Relaxed structures: amorphous Sb48Ge13Se39

A learned potential made each cell by melting and quenching, and DFT then relaxed it at 0 K.

A cell of the glass, with its volume free (13 Ge, 48 Sb and 39 Se atoms), relaxed in r2SCAN+rVV10:
100
Lattice="14.2931 0 0 0 14.2931 0 0 0 14.2931" pbc="T T T"
Sb 6.772 1.536 0.033
Ge 8.173 10.057 0.224
Se 0.951 3.051 0.329
Se 13.223 7.335 0.632
Sb 9.322 12.461 0.598
Se 1.914 9.777 0.772
Se 12.88 12.817 0.82
Sb 1.536 7.132 1.128
Se 9.913 8.797 1.286
Ge 5.905 9.713 1.315
Sb 1.897 13.389 1.269
Sb 12.633 3.867 1.622
Sb 6.877 13.422 1.659
Se 3.872 0.724 1.849
Sb 8.568 2.562 2.051
Se 5.806 7.484 2.19
Sb 4.115 4.852 2.298
Sb 12.756 10.709 2.373
Sb 8.217 6.342 2.5
Sb 2.275 2.608 2.677
Sb 9.905 10.991 3.014
Sb 12.574 1.176 3.108
Se 0.204 4.903 3.15
Se 5.458 10.917 3.365
Se 10.683 4.585 3.47
Ge 0.6 14.13 3.52
Sb 6.678 4.047 3.614
Sb 2.723 10.996 3.638
Ge 8.16 0.472 3.662
Se 12.477 8.002 4.176
Se 2.208 8.455 4.161
Se 14.078 11.902 4.279
Sb 10.54 13.954 4.606
Sb 12.674 5.46 4.996
Sb 8.572 7.733 5.042
Sb 5.977 0.97 5.214
Se 2.817 3.231 5.585
Sb 2.469 0.293 5.705
Sb 13.033 2.344 5.816
Se 3.086 11.889 6.058
Sb 10.165 2.065 6.24
Sb 11.062 8.762 6.207
Sb 6.416 9.308 6.16
Se 8.31 11.184 6.248
Se 5.418 5.996 6.318
Ge 1.474 8.299 6.406
Sb 7.977 5.293 6.519
Se 0.971 5.966 6.533
Sb 14.09 14.098 6.916
Sb 5.874 12.986 7.141
Se 13.975 9.637 7.171
Ge 4.347 3.966 7.275
Sb 6.709 2.599 7.503
Se 11.294 6.453 7.57
Se 10.839 12.764 7.84
Se 3.136 8.922 7.956
Se 3.983 0.358 8.243
Ge 1.537 10.885 8.372
Ge 7.545 0.285 8.641
Se 13.258 3.587 8.577
Ge 1.283 2.472 8.652
Sb 13.698 6.131 8.722
Se 6.986 8.881 8.751
Sb 10.222 0.87 8.887
Sb 8.61 11.071 8.88
Sb 3.161 5.408 9.28
Sb 8.572 6.369 9.325
Se 14.235 0.483 9.437
Se 10.612 9.508 9.421
Sb 12.316 11.509 9.602
Se 9.65 3.884 9.726
Sb 4.846 11.128 9.981
Sb 2.762 13.239 10.154
Sb 5.863 5.805 10.509
Se 6.008 3.277 10.823
Se 2.115 3.563 10.779
Ge 1.346 9.947 10.81
Se 6.544 0.236 10.861
Se 13.609 8.613 11.105
Sb 3.746 8.913 11.544
Ge 8.287 3.403 11.624
Se 12.295 5.32 11.706
Se 11.276 12.562 11.717
Sb 6.784 12.108 11.828
Sb 12.714 2.629 11.892
Se 0.817 11.865 12.244
Sb 3.446 0.804 12.304
Sb 9.857 7.356 12.264
Se 7.809 9.016 12.35
Sb 8.939 0.958 12.468
Ge 13.849 6.832 12.703
Se 1.832 6.278 12.939
Sb 12.822 11.02 13.201
Sb 0.737 0.745 13.416
Sb 5.879 6.514 13.381
Sb 8.494 5.243 13.632
Se 11.069 2.127 13.772
Sb 4.656 12.779 13.755
Ge 4.014 10.13 13.921
Se 4.586 4.313 14.106

A cell of the glass, with its volume free (13 Ge, 48 Sb and 39 Se atoms), relaxed in r2SCAN+rVV10:
100
Lattice="14.4317 0 0 0 14.4317 0 0 0 14.4317" pbc="T T T"
Se 9.101 3.159 0.238
Ge 10.514 6.348 0.372
Se 5.613 11.298 0.357
Se 9.4 11.753 0.514
Se 0.364 3.723 0.789
Sb 10.95 13.802 0.906
Se 1.999 10.718 1.148
Sb 7.982 5.958 1.225
Se 13.906 8.052 1.236
Sb 2.451 2.212 1.284
Sb 13.146 1.74 1.576
Ge 1.85 13.069 1.604
Se 5.552 0.781 1.672
Se 7.941 8.516 1.908
Sb 12.258 6.366 2.403
Sb 10.835 3.181 2.512
Se 2.451 6.795 2.481
Sb 4.656 5.37 2.551
Sb 12.104 9.208 2.669
Ge 5.471 11.702 2.715
Sb 9.624 0.639 3.215
Sb 3.87 13.773 3.282
Sb 6.98 1.848 3.581
Se 7.608 12.233 3.608
Sb 0.814 5.05 3.689
Ge 0.388 13.167 3.669
Se 4.959 9.677 3.932
Se 12.541 12.448 4.052
Sb 3.259 3.468 4.245
Se 9.281 5.586 4.297
Ge 2.457 9.307 4.355
Se 0.389 0.867 4.722
Se 13.581 8.897 4.839
Se 2.073 11.954 4.889
Se 12.253 3.322 5.146
Sb 8.249 7.87 5.175
Sb 6.49 13.916 5.329
Se 5.994 6.616 5.652
Sb 11.458 5.633 5.865
Ge 12.879 10.887 5.857
Se 0.867 6.309 6.035
Sb 10.081 1.382 6.202
Sb 2.521 0.676 6.306
Ge 4.776 10.989 6.358
Se 10.576 10.649 6.523
Sb 2.968 4.996 6.699
Se 8.542 13.739 6.864
Se 3.251 9.035 7.003
Sb 6.173 3.635 7.142
Se 1.459 2.916 7.294
Ge 5.405 7.987 7.528
Se 6.723 9.951 7.517
Se 9.03 7.229 7.572
Se 14.403 11.554 7.559
Se 5.349 1.229 7.675
Sb 12.34 0.373 7.778
Ge 8.681 2.952 7.934
Ge 10.638 8.879 8.159
Se 12.709 7.794 8.47
Sb 10.711 4.536 8.599
Sb 1.705 14.196 8.985
Sb 10.657 12.744 9.067
Sb 3.73 12.225 9.329
Se 1.849 6.602 9.51
Sb 14.175 4.132 9.638
Ge 5.249 4.459 9.649
Se 5.895 6.88 9.604
Sb 3.462 1.923 9.737
Sb 12.996 11.164 9.759
Sb 6.352 13.852 9.943
Sb 12.006 2.183 9.962
Sb 8.615 1.494 10.12
Sb 1.96 9.094 10.333
Se 9.878 9.624 10.254
Sb 9.588 5.906 10.916
Ge 3.146 5.251 11.041
Sb 11.846 7.795 11.084
Se 1.646 3.233 11.319
Sb 6.82 3.234 11.573
Sb 4.556 9.454 11.563
Se 7.467 12.076 11.633
Sb 13.489 13.479 11.608
Se 10.9 13.126 11.668
Se 13.438 5.51 11.819
Sb 4.989 0.958 11.993
Sb 3.408 12.028 12.167
Se 0.618 8.662 12.536
Sb 11.134 4.468 12.948
Sb 6.807 6.707 13.099
Sb 9.822 0.964 13.217
Sb 12.566 1.832 13.171
Ge 1.156 10.886 13.292
Sb 2.57 5.996 13.571
Se 10.716 8.521 13.813
Se 13.513 11.974 13.758
Sb 8.162 9.217 13.85
Sb 7.372 13.12 14.01
Sb 4.478 8.096 14.139
Se 1.748 0.132 14.165
Sb 4.395 3.941 14.429

A cell of the glass, with its volume free (13 Ge, 48 Sb and 39 Se atoms), relaxed in r2SCAN+rVV10:
100
Lattice="14.3955 0 0 0 14.3955 0 0 0 14.3955" pbc="T T T"
Se 12.091 4.019 0.087
Ge 3.794 11.281 0.2
Sb 6.384 7.782 0.433
Sb 3.861 0.925 0.59
Se 10.866 8.523 0.702
Sb 12.833 11.488 0.797
Se 3.838 7.146 0.867
Sb 4.77 3.565 1.165
Ge 14.178 4.413 1.509
Sb 0.108 13.757 1.455
Ge 5.562 10.089 1.631
Ge 2.092 12.029 1.834
Sb 8.04 0.036 1.881
Se 1.043 9.824 1.925
Se 7.823 11.04 1.863
Se 5.404 13.995 2.245
Se 11.134 0.636 2.342
Se 8.008 2.672 2.295
Se 13.711 6.773 2.341
Ge 9.519 9.341 2.539
Sb 2.585 2.468 2.707
Se 10.316 5.503 2.969
Se 6.605 6.886 3.052
Se 13.045 3.37 3.645
Sb 2.515 5.823 3.651
Sb 10.236 2.715 3.775
Ge 8.801 7.295 3.798
Se 11.23 10.437 3.793
Ge 12.531 5.732 4.111
Sb 4.597 10.01 4.219
Sb 13.59 13.51 4.2
Sb 3.042 12.521 4.253
Sb 4.895 2.163 4.427
Sb 2.1 8.585 4.523
Sb 6.838 12.594 5.05
Se 9.077 13.922 4.988
Sb 4.931 5.036 5.091
Sb 0.754 1.417 5.298
Se 0.76 11.733 5.279
Se 7.752 10.246 5.711
Ge 10.115 10.563 5.917
Sb 1.256 4.68 6.018
Ge 9.007 7.031 6.276
Sb 3.531 0.638 6.52
Se 9.827 4.814 6.639
Sb 13.491 6.593 6.566
Ge 7.44 3.845 7.041
Sb 10.62 13.02 6.967
Se 2.81 8.037 7.146
Se 13.407 0.943 7.167
Se 6.776 7.125 7.187
Se 10.592 8.556 7.245
Se 3.935 11.468 7.399
Sb 3.538 5.417 7.61
Se 8.201 1.528 7.749
Sb 5.928 13.329 7.72
Se 4.273 2.689 8.029
Sb 12.428 4.403 8.255
Ge 4.37 9.399 8.497
Se 8.66 12.188 8.521
Se 12.419 11.348 8.848
Sb 7.034 8.958 9.041
Ge 0.25 1.366 9.171
Se 0.581 3.777 9.413
Se 7.323 4.649 9.414
Sb 13.987 8.372 9.431
Sb 0.465 11.179 9.586
Sb 2.34 14.142 9.834
Ge 7.728 2.393 9.906
Se 11.778 5.654 10.373
Sb 1.694 6.691 10.422
Sb 3.749 2.214 10.543
Sb 4.901 11.961 10.717
Se 13.067 0.621 10.867
Se 6.049 0.99 10.922
Sb 10.317 9.638 10.905
Sb 8.718 13.396 10.888
Se 9.842 2.137 11.015
Sb 3.312 9.203 10.981
Sb 4.801 5.335 11.278
Sb 11.349 12.226 11.487
Sb 5.846 8.02 11.62
Se 7.263 11.332 11.681
Sb 13.507 3.918 11.999
Sb 12.688 8.389 11.987
Se 8.984 6.76 12.176
Sb 0.785 14.371 12.319
Sb 14.156 10.854 12.6
Se 6.508 3.983 12.79
Se 4.005 12.986 12.934
Sb 0.487 6.323 13.029
Se 1.266 2.401 13.145
Sb 8.968 9.092 13.417
Sb 9.26 2.35 13.556
Se 7.623 0.312 13.727
Sb 3.139 5.152 13.72
Sb 2.041 9.356 13.81
Se 10.808 12.742 14.117
Sb 8.175 5.4 14.185
Sb 11.86 1.258 14.296

A cell of the glass, with its volume free (13 Ge, 48 Sb and 39 Se atoms), relaxed in r2SCAN+rVV10:
100
Lattice="14.4461 0 0 0 14.4461 0 0 0 14.4461" pbc="T T T"
Sb 10.379 1.039 0.02
Se 7.889 3.625 0.074
Se 2.302 14.151 0.22
Se 3.111 3.471 0.449
Sb 12.903 14.168 0.396
Se 8.953 11.824 0.557
Sb 1.614 10.15 0.684
Sb 12.018 3.53 0.754
Ge 6.829 12.831 0.759
Se 7.26 7.532 0.909
Se 5.062 11.255 0.987
Sb 12.25 11.39 1.047
Sb 4.833 1.56 1.554
Sb 0.061 5.161 1.849
Sb 10.072 5.368 1.942
Sb 6.603 3.704 2.32
Sb 5.154 6.666 2.481
Sb 12.495 7.093 2.527
Sb 0.12 11.72 2.687
Se 6.924 14.212 2.734
Sb 1.667 8.373 2.944
Sb 10.069 11.721 2.928
Se 0.98 1.53 3.219
Se 9.79 9.143 3.163
Se 10.397 1.698 3.411
Sb 6.46 10.249 3.515
Sb 2.983 4.774 3.883
Se 3.429 13.121 4.05
Sb 3.414 1.855 4.102
Sb 8.976 3.735 4.149
Ge 5.78 12.728 4.269
Se 12.607 13.52 4.287
Sb 4.095 8.763 4.375
Se 14.386 9.756 4.427
Sb 13.394 3.712 4.558
Se 6.853 6.391 4.567
Sb 11.439 5.827 4.918
Sb 0.253 0.179 5.4
Ge 9.507 8.409 5.533
Ge 5.095 5.063 5.556
Sb 10.755 0.418 5.658
Se 6.067 2.889 5.977
Sb 1.075 5.072 6.047
Se 7.292 9.829 6.156
Sb 3.24 11.57 6.216
Se 6.634 13.66 6.304
Se 11.297 9.87 6.633
Sb 8.664 11.996 6.647
Sb 12.873 1.998 6.808
Sb 0.467 11.821 7.005
Ge 12.438 7.759 7.06
Sb 2.188 2.658 7.195
Se 4.604 6.148 7.627
Sb 3.565 13.978 7.872
Ge 7.259 3.448 7.972
Se 8.133 5.639 8.058
Se 0.413 8.023 8.053
Se 9.096 2.001 8.171
Se 3.567 9.491 8.506
Se 11.969 13.588 8.518
Sb 10.443 4.423 8.552
Ge 3.858 4.135 8.667
Se 1.252 13.549 8.945
Se 13.462 4.436 8.97
Ge 1.079 10.193 9.137
Se 8.555 11.925 9.27
Se 11.484 7.115 9.39
Ge 11.07 11.492 9.558
Se 5.728 3.056 9.748
Sb 0.793 2.727 9.813
Se 5.19 13.152 9.768
Sb 7.195 9.409 10.037
Ge 4.893 10.806 10.021
Sb 14.047 6.773 10.302
Se 2.373 4.807 10.426
Sb 12.512 0.827 10.471
Ge 2.99 8.221 10.747
Se 5.333 7.388 11.096
Sb 10.893 9.09 11.311
Sb 9.93 3.888 11.403
Sb 9.882 0.575 11.636
Se 3.471 1.399 11.63
Sb 13.631 9.666 11.571
Sb 8.508 6.377 11.701
Se 3.473 10.42 11.961
Se 10.836 12.398 11.963
Sb 13.393 13.121 12.196
Se 7.658 10.225 12.441
Sb 4.05 13.55 12.703
Sb 12.117 5.184 12.794
Se 14.366 2.445 12.899
Sb 4.39 5.15 13.002
Se 6.523 14.3 13.394
Ge 2.031 1.771 13.503
Sb 5.492 9.123 13.512
Sb 10.421 7.387 13.643
Sb 0.763 6.137 13.681
Ge 6.948 5.698 13.757
Sb 13.794 8.599 14.214
Se 3.252 7.132 14.287

A cell of the glass, with its volume free (13 Ge, 48 Sb and 39 Se atoms), relaxed in r2SCAN+rVV10:
100
Lattice="14.502 0 0 0 14.502 0 0 0 14.502" pbc="T T T"
Ge 11.773 5.069 0.092
Sb 11.335 8.885 0.251
Sb 6.925 1.114 0.401
Sb 6.613 11.095 0.427
Ge 14.271 13.221 0.473
Sb 3.812 7.226 0.711
Se 10.545 3.132 0.805
Se 12.9 0.614 0.985
Sb 2.304 13.759 1.167
Se 13.764 5.471 1.311
Se 13.22 11.518 1.846
Ge 9.087 11.377 1.863
Sb 5.167 4.065 2.313
Se 1.073 8.423 2.285
Sb 5.184 9.285 2.291
Sb 6.104 13.66 2.351
Se 2.723 11.591 2.481
Sb 7.544 7.707 2.586
Sb 13.207 7.429 2.936
Sb 8.959 13.898 2.864
Ge 10.503 3.516 3.177
Sb 2.619 5.169 3.25
Sb 2.047 1.159 3.281
Se 8.284 2.706 3.543
Sb 12.237 14.491 3.474
Sb 0.538 10.688 3.564
Se 10.541 5.834 3.753
Se 10.386 10.488 3.897
Sb 6.428 5.708 4.349
Se 12.242 2.469 4.399
Sb 4.66 0.475 4.466
Se 6.686 11.22 4.678
Sb 0.391 13.878 4.815
Sb 3.972 7.104 4.972
Sb 8.269 9.186 5.019
Se 14.238 6.463 5.082
Se 3.159 3.475 5.279
Se 3.337 10.304 5.424
Sb 9.012 12.478 5.377
Sb 3.219 12.914 5.913
Sb 7.445 2.827 6.035
Sb 11.946 5.458 5.956
Se 11.586 13.666 6.391
Se 12.414 9.359 6.587
Se 8.029 0.361 6.907
Sb 0.424 1.365 6.898
Ge 3.529 5.247 6.87
Sb 10.453 7.764 7.189
Se 9.177 4.261 7.348
Se 6.153 8.317 7.343
Ge 4.458 9.998 7.499
Sb 0.867 8.989 7.555
Se 5.199 12.351 7.731
Ge 10.241 0.409 7.899
Se 1.433 5.42 7.943
Se 0.282 11.536 7.902
Sb 3.114 1.335 8.04
Sb 12.207 11.346 8.257
Se 5.213 4.554 8.426
Se 9.216 10.381 8.4
Ge 10.603 2.78 8.615
Se 12.75 3.807 8.591
Se 13.717 0.149 8.892
Se 2.979 9.328 9.19
Ge 7.537 9.044 9.305
Sb 3.324 13.327 9.534
Se 14.301 7.791 9.619
Sb 11.003 6.911 9.894
Se 10.153 13.75 9.94
Ge 13.925 2.237 10.031
Se 6.73 1.53 10.184
Ge 1.867 2.521 10.159
Se 8.41 7.035 10.301
Se 7.077 12.336 10.484
Sb 1.726 5.201 10.573
Sb 4.533 5.927 10.557
Sb 12.422 9.325 10.662
Se 9.995 2.929 10.92
Ge 5.491 14.109 10.921
Sb 5.793 10.171 11.08
Ge 8.808 0.832 11.238
Se 1.027 11.256 11.528
Sb 1.754 0.485 12.007
Sb 13.9 13.146 12.258
Se 12.712 4.785 12.424
Sb 12.861 2.204 12.496
Sb 10.008 10.209 12.547
Sb 4.623 3.818 12.63
Se 3.076 8.414 12.978
Sb 13.532 8.088 13.052
Sb 7.464 9.006 13.152
Sb 4.611 0.064 13.403
Sb 8.195 13.562 13.355
Se 4.421 11.941 13.516
Se 2.257 4.475 13.564
Sb 1.111 9.972 13.841
Sb 0.882 2.27 14.098
Sb 10.605 12.393 14.315
Sb 6.049 5.568 14.478
Se 10.035 6.633 14.478

A cell of the glass, with its volume free (13 Ge, 48 Sb and 39 Se atoms), relaxed in r2SCAN+rVV10:
100
Lattice="14.3688 0 0 0 14.3688 0 0 0 14.3688" pbc="T T T"
Ge 8.684 0.169 0.299
Ge 11.791 12.172 0.345
Se 7.207 12.594 0.535
Se 9.538 9.026 0.852
Sb 6.372 2.925 0.998
Sb 7.37 5.713 1.119
Sb 0.546 8.856 1.125
Sb 11.327 3.861 1.171
Se 13.523 13.446 1.299
Se 3.941 14.347 1.251
Sb 4.399 9.052 1.434
Sb 0.615 3.12 1.674
Sb 3.014 4.974 1.704
Sb 12.662 6.369 1.806
Ge 10.62 10.828 2.041
Se 9.343 1.037 2.3
Sb 2.259 10.543 2.788
Sb 6.837 10.365 2.865
Sb 5.324 6.611 3.011
Se 9.543 4.3 3.102
Se 12.605 10.078 3.122
Sb 5.637 14.346 3.286
Sb 1.615 0.984 3.38
Ge 14.167 4.932 3.448
Sb 10.333 6.806 3.476
Ge 13.731 12.278 3.564
Se 1.776 6.384 3.674
Sb 12.173 1.436 3.881
Sb 9.154 12.107 3.909
Se 3.942 1.721 4.343
Sb 4.829 11.74 4.391
Se 7.289 8.356 4.471
Se 11.742 13.372 4.725
Sb 2.37 9.153 5.336
Se 0.036 1.656 5.421
Sb 9.82 9.768 5.483
Sb 2.573 4.563 5.667
Sb 5.315 5.565 5.72
Sb 13.122 4.265 5.833
Sb 14.1 8.079 5.794
Se 11.23 6.328 5.927
Sb 10.169 1.912 6.014
Sb 9.067 4.656 6.16
Se 7.361 13.766 6.214
Se 1.934 13.302 6.331
Sb 5.159 8.276 6.643
Ge 6.3 11.66 6.615
Se 6.812 2.782 6.802
Se 11.86 11.192 6.971
Ge 2.484 11.148 7.148
Sb 0.671 5.863 7.425
Ge 8.192 10.341 7.508
Ge 3.824 0.048 7.829
Se 11.855 1.83 8.002
Se 3.087 2.763 7.989
Ge 7.954 0.977 8.143
Sb 12.93 9.144 8.218
Se 3.004 7.829 8.301
Se 4.589 11.582 8.357
Sb 9.643 12.303 8.64
Ge 5.337 3.022 8.676
Sb 7.302 8.136 8.717
Sb 0.235 13.646 8.949
Sb 9.161 4.709 9.014
Sb 0.73 10.755 9.158
Se 11.047 6.335 9.634
Se 5.442 5.1 9.84
Se 6.045 1.095 9.856
Sb 10.211 2.167 9.971
Se 2.593 14.015 10.037
Se 14.339 2.697 10.101
Se 10.828 10.816 10.381
Se 7.621 12.6 10.61
Sb 5.68 9.655 10.68
Sb 1.923 4.333 10.813
Sb 3.546 7.679 10.819
Se 13.29 13.514 11.24
Sb 9.136 7.675 11.27
Se 14.061 7.655 11.294
Ge 1.482 9.337 11.44
Sb 11.998 4.141 11.526
Sb 7.543 5.006 11.548
Sb 3.424 2.002 11.836
Ge 14.067 1.222 11.994
Sb 9.103 11.378 12.263
Sb 0.249 5.577 12.899
Se 7 8.779 12.859
Se 12.617 10.565 13.134
Se 10.442 13.636 13.198
Se 7.625 1.829 13.326
Se 12.328 2.129 13.303
Sb 5.679 6.45 13.267
Se 1.612 1.01 13.398
Se 10.248 5.183 13.466
Sb 11.289 8.006 13.505
Se 4.036 10.86 13.605
Sb 1.055 10.979 13.567
Sb 5.069 13.275 13.552
Se 4.415 3.744 13.772
Sb 2.447 7.104 14.168
